Relaxed structures from a DFT study of Al on C's site in C (Fd-3m)

They can include metastable forms and reference structures, such as a clean host or a free molecule. Learned potentials proposed many of the starting structures, and made any amorphous part.

A periodic cell (AlC255, charge +1, net moment 2 μB), relaxed in r2SCAN:
256
Lattice="-7.1201 7.1201 7.1201 7.1201 -7.1201 7.1201 7.1201 7.1201 -7.1201" pbc="T T T"
C 6.226 6.23 -6.227
C 7.115 5.343 -5.339
C 5.338 7.12 -5.337
C 6.226 4.45 -4.45
C 4.449 6.23 -4.448
C 3.561 3.56 -3.559
C 7.116 3.56 -3.561
C 5.339 5.34 -3.56
C 3.562 7.122 -3.559
C 2.674 2.671 -2.669
C 9.772 2.671 -2.669
C 4.45 4.449 -2.671
C 8.004 4.452 -2.672
C 2.676 6.237 -2.668
C 6.228 6.23 -2.672
C 4.45 8.011 -2.67
C 2.67 9.789 -2.671
C 3.561 1.78 -1.78
C 7.116 1.779 -1.779
C 1.789 3.564 -1.775
C 5.34 3.555 -1.784
C 8.894 3.561 -1.778
C 3.562 5.342 -1.781
C 7.118 5.337 -1.784
C 1.781 7.123 -1.78
C 5.34 7.119 -1.783
C 3.559 8.9 -1.782
C 10.646 1.771 -1.746
C 2.671 0.892 -0.89
C 6.226 0.89 -0.889
C 9.754 0.883 -0.854
C 0.916 2.679 -0.861
C 4.45 2.669 -0.89
C 8.004 2.668 -0.887
C 6.229 4.44 -0.9
C 2.677 4.455 -0.885
C 0.894 6.239 -0.884
C 4.452 6.227 -0.894
C 2.669 8.012 -0.892
C -0.001 0 0.004
C 3.559 0.003 -0.002
C 7.115 0.001 0.003
C 10.673 -0.005 0.013
C 1.79 1.78 0.012
C 5.339 1.78 0
C 8.884 1.779 0.016
C 0.004 3.567 0.013
C 3.562 3.559 0.002
C 7.118 3.556 -0.002
C 1.781 5.342 0.003
C 5.343 5.322 -0.017
C -0.002 7.124 0.003
C 3.56 7.119 -0.003
C 7.127 7.112 -0.015
C 1.768 8.9 -0.011
C 2.663 -0.881 0.885
C 6.226 -0.887 0.89
C 9.783 -0.895 0.9
C 0.889 0.893 0.893
C 4.449 0.892 0.89
C 8 0.888 0.9
C 11.567 0.888 0.898
C -0.889 2.673 0.898
C 2.676 2.672 0.897
C 6.228 2.668 0.89
C 9.787 2.668 0.896
C 4.452 4.446 0.888
C 8.013 4.442 0.886
C 0.894 4.456 0.9
C -0.89 6.24 0.9
C 2.673 6.232 0.893
C 6.232 6.197 0.857
C 0.886 8.013 0.89
C 4.456 8.007 0.881
C 2.641 9.8 0.863
C 0.88 11.576 0.885
C 5.365 7.078 1.738
C 3.553 -1.768 1.776
C 7.119 -1.777 1.78
C 10.679 -1.782 1.784
C 1.776 0.004 1.781
C 5.338 0.003 1.78
C 8.896 0 1.784
C -0.001 1.781 1.783
C 3.561 1.78 1.783
C 7.115 1.779 1.784
C 10.679 1.779 1.784
C -1.78 3.561 1.784
C 1.781 3.56 1.784
C 5.34 3.557 1.78
C 8.902 3.556 1.781
C -0.002 5.343 1.785
C 3.56 5.337 1.78
C 7.127 5.325 1.772
C -1.781 7.124 1.784
C 1.776 7.12 1.78
C -0.004 8.901 1.78
C 3.536 8.906 1.757
C -1.781 10.677 1.783
C 1.767 10.686 1.776
C 6.36 7.876 2.537
C 6.227 -2.658 2.672
C 9.791 -2.67 2.673
C 2.634 -2.634 2.664
C 0.88 -0.881 2.669
C 4.446 -0.883 2.669
C 8.009 -0.887 2.673
C -0.893 0.891 2.672
C 2.669 0.892 2.67
C 6.227 0.891 2.672
C 9.789 0.89 2.673
C -2.669 2.668 2.673
C 0.889 2.67 2.672
C 4.45 2.669 2.671
C 8.009 2.668 2.671
C 2.669 4.447 2.672
C 6.232 4.444 2.667
C -0.891 4.45 2.673
C -2.669 6.23 2.671
C 0.886 6.23 2.673
C 4.456 6.22 2.668
C 8.041 6.197 2.668
C -0.893 8.012 2.672
C 2.657 8.012 2.672
C -2.671 9.789 2.671
C 0.882 9.793 2.669
C 7.16 7.078 3.535
C 3.525 -3.526 3.551
C 7.142 -3.536 3.567
C 1.764 -1.765 3.56
C 5.338 -1.772 3.561
C 8.91 -1.769 3.561
C -0.005 0.004 3.56
C 3.558 0.003 3.56
C 7.119 0.003 3.561
C -1.781 1.78 3.56
C 1.779 1.78 3.56
C 5.339 1.78 3.56
C 8.899 1.78 3.561
C -3.557 3.555 3.56
C -0.004 3.557 3.561
C 3.559 3.558 3.561
C 7.12 3.557 3.56
C -1.781 5.34 3.561
C 1.768 5.329 3.56
C 5.341 5.333 3.559
C -3.558 7.119 3.56
C -0.004 7.12 3.561
C 3.536 7.097 3.567
C -1.781 8.9 3.56
C 1.771 8.901 3.561
C 2.667 -0.885 4.448
C 0.889 0.891 4.448
C 4.451 0.892 4.449
C 2.67 2.669 4.45
C 6.228 2.67 4.449
C -2.67 4.449 4.449
C 8.011 4.446 4.447
C -4.448 6.228 4.447
C 6.231 6.22 4.443
C -2.671 8.011 4.449
C -0.893 9.788 4.448
C 4.448 -2.653 4.452
C 8.036 -2.641 4.46
C 6.231 -0.883 4.453
C 8.009 0.892 4.451
C -0.892 2.668 4.45
C 0.882 4.443 4.452
C 4.448 4.445 4.451
C -0.893 6.23 4.451
C 2.64 6.202 4.46
C 0.882 8.008 4.453
C 6.362 -4.293 4.607
C 4.292 7.873 4.608
C 3.558 -1.775 5.342
C 7.124 -1.767 5.347
C 1.782 0.001 5.336
C 5.34 0.003 5.341
C 0 1.779 5.337
C 3.564 1.779 5.336
C 7.117 1.78 5.338
C -1.781 3.56 5.338
C 1.777 3.557 5.339
C 5.339 3.558 5.34
C 8.897 3.559 5.337
C -3.56 5.342 5.337
C -0.004 5.338 5.34
C 3.555 5.329 5.345
C 7.12 5.337 5.339
C -5.338 7.12 5.339
C -1.781 7.123 5.338
C 1.767 7.115 5.347
C 7.142 -5.333 5.364
C 5.349 -3.525 5.376
C 5.333 7.097 5.364
C 6.227 -6.228 6.243
C 4.448 -4.449 6.248
C 2.67 -2.671 6.23
C 0.893 -0.894 6.222
C 4.451 -0.884 6.233
C -0.888 0.886 6.224
C 2.678 0.89 6.221
C 6.229 0.893 6.231
C -2.672 2.671 6.225
C 0.891 2.666 6.227
C 4.45 2.669 6.23
C 8.002 2.672 6.224
C -0.893 4.45 6.228
C 2.664 4.442 6.235
C 6.227 4.447 6.23
C -4.456 4.455 6.222
C -2.673 6.237 6.223
C 0.88 6.225 6.236
C 6.235 -2.634 6.267
C 4.439 6.202 6.259
C 5.338 -5.339 7.128
C 3.558 -3.559 7.126
C 1.782 -1.783 7.118
C 5.34 -1.764 7.136
C 3.563 0.001 7.118
C -1.779 1.778 7.114
C 1.796 1.776 7.103
C 5.339 1.78 7.12
C -3.565 3.564 7.11
C -0.001 3.559 7.117
C 3.56 3.557 7.122
C 7.116 3.56 7.118
C -5.343 5.342 7.118
C 1.777 5.337 7.123
C 5.339 5.329 7.132
C -1.781 5.351 7.109
C 4.451 -2.668 8.016
C 2.677 -0.894 8.006
C 0.921 0.887 7.978
C 4.451 0.891 8.01
C -0.889 2.663 8.001
C 2.672 2.666 8.008
C 6.227 2.67 8.01
C 0.886 4.446 8.013
C 4.447 4.443 8.017
C -2.681 4.479 7.983
C 3.563 -1.783 8.901
C 1.794 -0.008 8.892
C 0.04 1.754 8.859
C 3.562 1.779 8.9
C -1.788 3.583 8.877
C 1.782 3.559 8.9
C -2.828 2.827 9.655
C 2.679 -2.68 9.791
C 2.675 0.887 9.787
C 0.898 2.663 9.788
C 1.796 -1.797 10.676
Al -1.771 1.771 10.671
C 1.785 1.778 10.679
C 0.898 0.888 11.564
C 0.886 -0.888 13.347

A periodic cell (AlC255, net moment 1 μB), relaxed in r2SCAN:
256
Lattice="-7.1201 7.1201 7.1201 7.1201 -7.1201 7.1201 7.1201 7.1201 -7.1201" pbc="T T T"
C 7.116 5.343 -5.343
C 5.338 7.119 -5.336
C 6.222 4.454 -4.453
C 4.446 6.227 -4.445
C 3.558 3.555 -3.555
C 7.106 3.567 -3.565
C 5.335 5.343 -3.559
C 3.558 7.119 -3.556
C 9.663 2.822 -2.795
C 2.671 2.668 -2.668
C 6.224 2.672 -2.671
C 4.447 4.45 -2.669
C 7.976 4.484 -2.67
C 2.669 6.229 -2.667
C 6.219 6.24 -2.669
C 4.446 8.012 -2.668
C 2.67 9.788 -2.668
C 3.559 1.78 -1.78
C 7.114 1.781 -1.779
C 1.781 3.56 -1.779
C 5.337 3.56 -1.78
C 8.859 3.601 -1.802
C 3.559 5.34 -1.779
C 7.101 5.358 -1.783
C 1.781 7.123 -1.779
C 5.334 7.125 -1.78
C 3.559 8.9 -1.779
C 1.783 10.675 -1.78
C 2.671 0.892 -0.892
C 6.224 0.889 -0.887
C 0.894 2.671 -0.889
C 4.448 2.669 -0.891
C 8 2.669 -0.89
C 2.67 4.45 -0.89
C 6.224 4.453 -0.892
C 0.895 6.237 -0.888
C 4.448 6.231 -0.891
C 2.67 8.011 -0.89
C 0.889 9.789 -0.891
C 4.447 9.789 -0.89
C 9.663 0.764 -0.737
C 0.002 -0.001 0
C 3.558 0.005 -0.004
C 7.106 -0.006 0.008
C 10.656 -0.04 0.041
C 1.781 1.781 0
C 5.337 1.779 0.001
C 8.859 1.757 0.041
C 0.009 3.564 0.005
C 3.56 3.557 -0.003
C 7.116 3.559 0
C 1.782 5.342 0
C 5.338 5.338 -0.003
C 0.001 7.124 0
C 3.56 7.12 -0.001
C 1.779 8.901 -0.001
C 2.669 -0.88 0.88
C 6.222 -0.893 0.894
C 9.789 -0.923 0.925
C 13.347 -0.889 0.889
C 0.892 0.892 0.891
C 4.447 0.891 0.89
C 7.976 0.89 0.925
C 11.564 0.885 0.903
C -0.863 2.677 0.918
C 2.67 2.67 0.89
C 6.224 2.668 0.893
C 9.784 2.665 0.903
C 4.449 4.443 0.883
C 8.01 4.448 0.889
C 0.897 4.455 0.895
C -0.887 6.238 0.895
C 2.672 6.23 0.889
C 6.232 6.227 0.883
C 0.888 8.013 0.889
C 4.451 8.009 0.886
C 2.667 9.792 0.886
C 0.886 11.574 0.883
C 3.555 -1.762 1.763
C 7.116 -1.783 1.783
C 10.675 -1.797 1.798
C 1.779 0.004 1.777
C 5.335 0.001 1.783
C 8.891 -0.008 1.795
C 0.01 1.78 1.791
C 3.559 1.78 1.78
C 7.101 1.776 1.798
C 10.677 1.778 1.787
C -1.777 3.564 1.791
C 1.782 3.56 1.783
C 5.338 3.556 1.778
C 8.898 3.559 1.784
C 0.002 5.343 1.783
C 3.562 5.327 1.767
C 7.122 5.337 1.778
C -1.781 7.124 1.783
C 1.781 7.122 1.78
C 5.346 7.114 1.768
C -0.014 8.904 1.767
C 3.56 8.901 1.775
C 1.773 10.688 1.768
C 2.668 -2.636 2.637
C 4.452 6.204 2.645
C 0.863 9.793 2.645
C 6.227 -2.672 2.671
C 9.789 -2.68 2.68
C 0.885 -0.882 2.666
C 4.446 -0.885 2.667
C 8.005 -0.894 2.679
C -0.891 0.892 2.674
C 2.669 0.892 2.67
C 6.219 0.891 2.68
C 9.785 0.887 2.677
C -2.671 2.671 2.676
C 0.895 2.672 2.677
C 4.448 2.669 2.671
C 8.006 2.667 2.675
C 2.672 4.448 2.67
C 6.232 4.443 2.667
C -0.887 4.455 2.678
C -2.67 6.237 2.677
C 0.893 6.234 2.674
C -0.893 8.013 2.67
C 2.673 8.014 2.666
C -2.672 9.789 2.671
C 4.448 9.79 2.661
C 3.536 -3.519 3.521
C 3.58 7.091 3.531
C 1.75 8.921 3.532
C 7.122 -3.561 3.56
C 1.771 -1.765 3.553
C 5.338 -1.777 3.56
C 8.899 -1.783 3.565
C -0.004 0.004 3.561
C 3.558 0.003 3.56
C 7.116 0 3.565
C -1.781 1.781 3.563
C 1.781 1.781 3.563
C 5.334 1.779 3.565
C 8.898 1.779 3.564
C -3.56 3.56 3.563
C 0.001 3.56 3.564
C 3.56 3.558 3.561
C 7.121 3.556 3.561
C -1.781 5.342 3.564
C 1.781 5.339 3.562
C 5.346 5.327 3.555
C -3.56 7.123 3.563
C -0.002 7.122 3.562
C -1.783 8.901 3.561
C 4.601 7.884 4.325
C 4.443 -2.657 4.445
C 2.665 -0.883 4.447
C 4.451 4.446 4.449
C 8.012 -2.67 4.452
C 6.229 -0.886 4.452
C 0.888 0.892 4.45
C 4.446 0.892 4.452
C 8.008 0.89 4.453
C -0.891 2.67 4.452
C 2.67 2.67 4.451
C 6.228 2.668 4.452
C -2.671 4.45 4.452
C 0.888 4.448 4.453
C 8.019 4.44 4.451
C -4.449 6.229 4.45
C -0.893 6.23 4.453
C 2.673 6.226 4.455
C 6.263 6.197 4.45
C -2.671 8.011 4.451
C 0.884 8.014 4.455
C 5.36 -3.539 5.342
C 3.557 -1.773 5.339
C 7.13 -1.769 5.34
C 1.778 0.003 5.339
C 5.339 0.002 5.341
C -0.001 1.78 5.34
C 3.559 1.78 5.34
C 7.119 1.78 5.341
C -1.785 3.557 5.341
C 1.779 3.558 5.341
C 5.339 3.558 5.34
C -3.561 5.34 5.34
C -0.014 5.327 5.344
C 3.56 5.335 5.341
C 7.136 5.323 5.337
C -5.338 7.119 5.339
C -1.783 7.12 5.341
C 5.379 7.08 5.318
Al 3.544 8.885 5.326
C 1.75 7.091 5.362
C 2.664 -2.657 6.225
C 6.257 -2.642 6.237
C 0.886 -0.885 6.227
C 4.449 -0.884 6.231
C -0.892 0.891 6.229
C 2.67 0.892 6.228
C 6.229 0.892 6.23
C 0.889 2.669 6.23
C 4.447 2.669 6.229
C -4.45 4.45 6.229
C -0.898 4.443 6.23
C 2.667 4.446 6.233
C 6.231 4.446 6.229
C -6.226 6.227 6.227
C -2.672 6.231 6.23
C 0.863 6.205 6.233
C 4.448 6.221 6.23
C 4.602 -4.296 6.385
C 5.36 -5.338 7.142
C 3.56 -3.539 7.142
C 1.778 -1.777 7.12
C 5.343 -1.77 7.125
C 0.001 0.001 7.116
C 3.56 0.002 7.12
C -1.781 1.779 7.118
C 1.783 1.779 7.116
C 5.335 1.781 7.117
C -3.562 3.56 7.118
C -0.003 3.556 7.12
C 3.558 3.558 7.121
C 7.117 3.559 7.117
C -5.34 5.343 7.116
C -1.785 5.338 7.12
C 1.773 5.327 7.128
C 5.338 5.337 7.12
C 4.455 -2.642 8.039
C 2.67 -0.886 8.011
C 0.899 0.891 8
C 4.449 0.892 8.01
C -0.889 2.668 8.006
C 2.67 2.668 8.01
C 6.222 2.67 8.003
C 0.886 4.443 8.014
C 4.447 4.446 8.013
C -2.673 4.453 8.006
C 3.559 -1.769 8.912
C 1.783 0 8.897
C 0.016 1.776 8.883
C 3.559 1.78 8.901
C -1.782 3.559 8.897
C 1.78 3.556 8.903
C 5.335 3.559 8.898
C 2.67 -2.67 9.794
C 0.897 -0.894 9.786
C -0.857 0.89 9.757
C 2.671 0.89 9.79
C 0.894 2.667 9.788
C -1.741 1.757 10.641
C 1.783 -1.783 10.681
C 0.013 -0.008 10.673
C 1.782 1.779 10.68
C 0.896 0.887 11.567
C -0.879 2.665 11.566
C 0.005 1.778 12.459
C -0.879 0.885 13.345

A periodic cell (AlC255, charge -1), relaxed in r2SCAN:
256
Lattice="-7.1201 7.1201 7.1201 7.1201 -7.1201 7.1201 7.1201 7.1201 -7.1201" pbc="T T T"
C 7.116 5.343 -5.343
C 5.337 7.122 -5.338
C 6.222 4.453 -4.453
C 4.447 6.228 -4.446
C 3.558 3.556 -3.555
C 7.106 3.566 -3.566
C 5.335 5.343 -3.559
C 3.558 7.12 -3.558
C 9.657 2.802 -2.802
C 2.67 2.668 -2.668
C 6.225 2.672 -2.671
C 4.447 4.45 -2.669
C 7.979 4.48 -2.668
C 2.669 6.23 -2.668
C 6.22 6.239 -2.669
C 4.447 8.012 -2.668
C 2.671 9.788 -2.668
C 3.559 1.78 -1.78
C 7.115 1.78 -1.78
Al 10.679 1.78 -1.78
C 1.781 3.56 -1.779
C 5.337 3.56 -1.781
C 8.865 3.594 -1.803
C 3.559 5.34 -1.78
C 7.103 5.356 -1.784
C 1.783 7.124 -1.778
C 5.335 7.124 -1.781
C 3.559 8.9 -1.78
C 1.783 10.676 -1.781
C 2.67 0.892 -0.891
C 6.225 0.888 -0.888
C 0.893 2.672 -0.888
C 4.448 2.668 -0.891
C 8.002 2.669 -0.891
C 2.67 4.45 -0.89
C 6.225 4.452 -0.892
C 0.898 6.239 -0.89
C 4.448 6.23 -0.891
C 2.671 8.012 -0.891
C 4.447 9.788 -0.891
C 9.657 0.758 -0.757
C 0 0.002 -0.001
C 3.558 0.004 -0.004
C 7.107 -0.006 0.007
C 10.656 -0.034 0.034
C 1.781 1.781 0.001
C 5.337 1.779 0.001
C 8.865 1.757 0.034
C 0.011 3.566 0.007
C 3.56 3.556 -0.004
C 7.117 3.558 -0.001
C 1.783 5.343 0
C 5.339 5.337 -0.004
C 0.002 7.124 0
C 3.56 7.12 -0.001
C 1.779 8.901 -0.001
C 5.339 8.899 -0.001
C 3.558 10.68 -0.001
C 2.67 -0.881 0.882
C 6.222 -0.893 0.894
C 9.79 -0.92 0.92
C 13.347 -0.888 0.888
C 0.892 0.892 0.892
C 4.447 0.891 0.89
C 7.979 0.892 0.92
C 11.568 0.891 0.897
C -0.862 2.668 0.92
C 2.67 2.669 0.89
C 6.225 2.668 0.892
C 9.79 2.669 0.897
C 4.448 4.441 0.882
C 8.011 4.448 0.888
C 0.895 4.453 0.894
C -0.888 6.237 0.894
C 2.671 6.228 0.887
C 6.232 6.227 0.884
C 0.887 8.012 0.887
C 4.451 8.008 0.886
C 2.667 9.792 0.886
C 0.886 11.573 0.884
C 3.555 -1.764 1.765
C 7.116 -1.783 1.784
C 10.675 -1.796 1.796
C 1.779 0.004 1.778
C 5.335 0 1.783
C 8.893 -0.006 1.793
C 0.015 1.784 1.796
C 3.559 1.78 1.78
C 7.103 1.776 1.796
C 10.679 1.78 1.785
C -1.775 3.566 1.793
C 1.783 3.56 1.783
C 5.339 3.556 1.778
C 8.901 3.558 1.782
C 0.002 5.343 1.784
C 3.563 5.324 1.765
C 7.122 5.337 1.777
C -1.781 7.124 1.783
C 1.78 7.122 1.779
C 5.345 7.114 1.768
C -0.017 8.904 1.765
C 3.559 8.9 1.776
C 1.772 10.686 1.768
C 2.67 -2.64 2.641
C 4.447 6.2 2.641
C 0.859 9.789 2.641
C 6.227 -2.672 2.673
C 9.79 -2.679 2.679
C 0.886 -0.883 2.667
C 4.447 -0.887 2.669
C 8.006 -0.893 2.677
C -0.889 0.892 2.674
C 2.669 0.891 2.671
C 6.22 0.891 2.679
C 9.787 0.888 2.675
C -2.669 2.672 2.675
C 0.898 2.669 2.679
C 4.448 2.669 2.671
C 8.007 2.668 2.674
C 2.671 4.447 2.669
C 6.232 4.443 2.667
C -0.888 4.453 2.677
C -2.672 6.239 2.679
C 0.891 6.232 2.673
C -0.895 8.012 2.669
C 2.67 8.011 2.664
C 4.447 9.789 2.664
C 3.536 -3.526 3.527
C 3.582 7.086 3.527
C 1.745 8.923 3.527
C 7.12 -3.562 3.562
C 1.772 -1.768 3.554
C 5.337 -1.779 3.562
C 8.899 -1.783 3.565
C -0.004 0.004 3.561
C 3.558 0.002 3.56
C 7.116 0 3.565
C -1.781 1.781 3.562
C 1.783 1.781 3.565
C 5.335 1.779 3.565
C 8.899 1.779 3.562
C -3.56 3.56 3.562
C 0.002 3.56 3.565
C 3.56 3.558 3.56
C 7.122 3.556 3.561
C -1.781 5.343 3.565
C 1.78 5.339 3.562
C 5.345 5.328 3.554
C -3.56 7.124 3.565
C -0.003 7.122 3.562
C -1.783 8.901 3.56
C 4.581 7.878 4.318
C 2.667 -0.886 4.449
C 4.451 4.446 4.449
C 6.236 -4.451 4.452
C 4.447 -2.663 4.452
C 8.012 -2.668 4.453
C 6.231 -0.887 4.453
C 0.889 0.891 4.451
C 4.447 0.891 4.452
C 8.009 0.891 4.452
C -0.892 2.669 4.452
C 2.671 2.669 4.452
C 6.229 2.669 4.451
C -2.672 4.45 4.452
C 0.887 4.447 4.453
C 8.018 4.441 4.451
C -4.45 6.23 4.451
C -0.895 6.228 4.453
C 2.67 6.223 4.452
C 6.259 6.2 4.452
C -2.672 8.012 4.452
C 0.882 8.012 4.452
C 7.123 -5.34 5.341
C 3.559 -1.776 5.341
C 7.135 -1.764 5.345
C 1.779 0.002 5.34
C 5.339 0.002 5.341
C -0.001 1.78 5.341
C 3.559 1.78 5.341
C 7.119 1.78 5.341
C -1.786 3.556 5.342
C 1.779 3.558 5.341
C 5.339 3.558 5.34
C -3.561 5.34 5.341
C -0.017 5.324 5.345
C 3.559 5.336 5.341
C 7.135 5.324 5.336
C -5.339 7.12 5.34
C -1.783 7.12 5.341
C 5.373 7.086 5.317
C 5.373 -3.526 5.364
C 1.745 7.086 5.364
C 6.236 -6.229 6.229
C 2.67 -2.663 6.229
C 6.258 -2.64 6.229
C 0.887 -0.887 6.228
C 4.451 -0.886 6.232
C -0.892 0.891 6.229
C 2.671 0.891 6.229
C 6.229 0.891 6.23
C 0.889 2.669 6.23
C 4.447 2.669 6.229
C 8.009 2.669 6.229
C -4.451 4.45 6.229
C -0.9 4.441 6.23
C 2.667 4.446 6.232
C 6.231 4.447 6.228
C -6.228 6.228 6.228
C -2.673 6.23 6.23
C 0.859 6.201 6.229
C 4.447 6.223 6.229
C 4.581 -4.318 6.363
C 1.78 -1.778 7.119
C 5.345 -1.768 7.127
C 0.002 0 7.116
C 3.56 0.002 7.121
C 1.783 1.779 7.116
C 5.335 1.781 7.116
C -0.004 3.556 7.12
C 3.558 3.558 7.121
C 7.116 3.56 7.116
C -5.341 5.343 7.116
C -1.785 5.337 7.12
C 1.772 5.328 7.127
C 5.337 5.339 7.119
C 5.373 -5.317 7.155
C 3.582 -3.526 7.155
C 4.447 -2.64 8.04
C 2.671 -0.887 8.012
C 0.898 0.891 8.002
C 4.448 0.891 8.01
C -0.889 2.668 8.007
C 2.669 2.669 8.01
C 6.22 2.669 8.002
C 0.886 4.443 8.014
C 4.447 4.447 8.012
C -2.673 4.452 8.007
C 3.563 -1.764 8.916
C 1.783 0 8.898
C 0.015 1.776 8.885
C 3.559 1.78 8.901
C -1.783 3.558 8.899
C 1.779 3.556 8.903
C 5.335 3.56 8.898
C 2.671 -2.668 9.794
C 0.896 -0.893 9.787
C -0.862 0.892 9.761
C 2.67 0.891 9.791
C 0.892 2.668 9.789
C 4.447 2.669 9.791
C -1.747 1.757 10.647
C 1.783 -1.783 10.681
C 0.011 -0.006 10.674
C 1.781 1.779 10.681
C 0.893 0.888 11.569
